Relaxed point defects in Cu2ZnGeTe4 (I-4)

Each is one defect in a periodic cell, named by the atoms that it adds and removes. Nearby atoms may have rearranged, and its site needn't be the most stable one. Unless it was free, the lattice is the bulk crystal's, which may come from another functional.

One interstitial Br atom (BrCu12Ge6Te24Zn6, charge -1), relaxed in r2SCAN:
49
Lattice="3.011 -9.0331 -5.9976 3.011 9.0331 -5.9976 9.0331 -3.011 5.9976" pbc="T T T"
Ge 9.001 -0.094 -8.945
Cu 6.367 -3.541 -8.483
Te 4.58 1.612 -7.501
Te 7.534 -1.631 -7.381
Te 4.542 -4.759 -7.145
Cu 3.015 -3.046 -6.005
Zn 5.998 -0.001 -6.011
Cu 3.032 2.973 -6.041
Cu 9.019 2.998 -5.995
Zn 6.002 5.973 -5.991
Cu 9.065 -3 -5.902
Zn 11.922 0.003 -5.941
Zn 6.242 -6.207 -5.828
Te 13.086 -3.686 -5.379
Te 4.503 -7.565 -4.468
Te 4.453 -1.539 -4.541
Te 7.581 1.491 -4.504
Te 4.442 4.436 -4.511
Te 7.654 -4.521 -4.427
Te 10.295 -1.353 -4.411
Br 13.394 -5.859 -3.598
Cu 3.022 -6.006 -3.056
Ge 11.993 -2.882 -3.07
Cu 3.02 -0.02 -3.077
Ge 5.98 2.955 -3.056
Cu 9.056 -6.075 -2.966
Ge 6.021 -3.016 -2.989
Ge 12.014 2.997 -3.004
Cu 8.967 5.989 -2.997
Cu 8.919 0.087 -2.863
Te 7.385 4.556 -1.551
Te 10.442 -10.563 -1.503
Te 7.485 -7.481 -1.5
Te 4.512 -4.598 -1.497
Te 10.559 -4.614 -1.489
Te 1.561 -1.487 -1.548
Te 4.529 1.357 -1.536
Te 7.508 -1.491 -1.425
Te 10.541 1.453 -1.444
Cu 0.252 0.149 -0.205
Zn 8.917 2.981 -0.11
Zn 9.059 -3.086 -0.004
Cu 5.988 -0.054 0.005
Te 10.611 -1.521 1.442
Te 7.383 1.508 1.414
Te 10.56 -7.524 1.474
Te 7.429 -4.527 1.503
Te 4.537 -1.541 1.479
Ge 9.023 -0.003 2.979

One interstitial Br atom (BrCu12Ge6Te24Zn6, charge +1), loosely relaxed in r2SCAN:
49
Lattice="3.011 -9.0331 -5.9976 3.011 9.0331 -5.9976 9.0331 -3.011 5.9976" pbc="T T T"
Cu 6.027 -3.055 -8.93
Ge 9.269 -0.216 -8.764
Cu 5.572 3.412 -8.586
Te 4.529 -4.508 -7.432
Te 7.508 -1.611 -7.403
Te 4.413 1.571 -7.312
Zn 6.257 -6.011 -6.141
Cu 3.035 -3.019 -6.001
Zn 12.039 -0.027 -5.956
Cu 9.026 -3.031 -5.94
Zn 6.037 0.018 -5.948
Te 5.384 -8.395 -5.028
Te 7.668 1.513 -4.55
Br 3.293 -6.819 -4.545
Te 7.613 -4.557 -4.461
Te 4.464 -1.535 -4.52
Te 10.485 -1.533 -4.481
Te 4.475 4.551 -4.498
Te 13.643 -4.521 -4.447
Ge 6.135 3.059 -3.095
Cu 9.101 -6.046 -2.988
Ge 6.016 -3.029 -3.015
Ge 12.073 -2.993 -2.965
Cu 3.028 -0.004 -3.027
Cu 9.05 0.001 -3.001
Ge 11.89 3.063 -3.016
Cu 9.071 5.938 -2.999
Te 1.439 -1.471 -1.582
Te 4.691 1.446 -1.645
Te 10.458 -10.598 -1.547
Te 7.604 -7.453 -1.452
Te 4.523 -4.558 -1.462
Te 10.581 -4.589 -1.485
Te 7.554 -1.476 -1.524
Te 10.488 1.468 -1.467
Te 7.522 4.614 -1.473
Cu 6.048 -6.044 -0.056
Cu 6.12 0.006 -0.053
Cu 11.885 5.912 -0.116
Zn 2.985 -2.985 -0.027
Zn 9.078 -3.005 -0.025
Zn 9.038 3.062 0.03
Cu 11.969 0.092 0.08
Te 7.42 -4.484 1.405
Te 4.712 -1.574 1.438
Te 10.453 -7.367 1.49
Te 10.587 -1.484 1.507
Te 7.493 1.5 1.482
Ge 9.025 -0.016 3.017

One interstitial Br atom (BrCu12Ge6Te24Zn6, atomic moments summing to 0.7 μB), relaxed in r2SCAN:
49
Lattice="3.011 -9.0331 -5.9976 3.011 9.0331 -5.9976 9.0331 -3.011 5.9976" pbc="T T T"
Ge 9.02 -0.075 -8.957
Cu 6.427 -3.537 -8.492
Te 4.534 1.6 -7.501
Te 7.546 -1.592 -7.391
Te 4.545 -4.733 -7.178
Cu 3.027 -3.059 -5.984
Zn 5.981 0.002 -6.006
Zn 11.956 0.021 -5.978
Cu 9.009 3.002 -6.002
Zn 6.006 5.991 -5.991
Cu 9.064 -3.004 -5.935
Zn 6.222 -6.219 -5.836
Te 13.069 -3.76 -5.27
Te 4.481 -7.565 -4.451
Te 7.654 -4.519 -4.456
Te 4.458 -1.542 -4.522
Te 10.303 -1.347 -4.457
Te 7.576 1.49 -4.522
Te 4.463 4.423 -4.527
Br 13.454 -5.875 -3.615
Ge 5.984 2.941 -3.062
Cu 3.011 -6.003 -3.022
Cu 9.059 -6.045 -2.958
Ge 6.031 -3.024 -2.991
Ge 11.941 -2.844 -3.05
Cu 3.008 -0.031 -3.041
Ge 12.01 3.005 -3.003
Cu 8.989 5.989 -3.002
Cu 8.922 0.083 -2.895
Te 7.388 4.56 -1.57
Te 10.474 -10.545 -1.537
Te 7.485 -7.464 -1.502
Te 4.511 -4.583 -1.495
Te 10.592 -4.604 -1.489
Te 1.521 -1.474 -1.513
Te 4.545 1.347 -1.519
Te 10.532 1.449 -1.456
Te 7.525 -1.492 -1.444
Cu 0.18 0.15 -0.16
Zn 8.839 2.927 -0.159
Zn 9.057 -3.084 -0.007
Cu 6.011 -0.068 0.012
Cu 12.04 -0.033 -0.027
Te 10.561 -7.524 1.483
Te 7.432 -4.535 1.49
Te 4.546 -1.538 1.486
Te 10.604 -1.526 1.46
Te 7.387 1.481 1.459
Ge 9.052 0.002 2.979
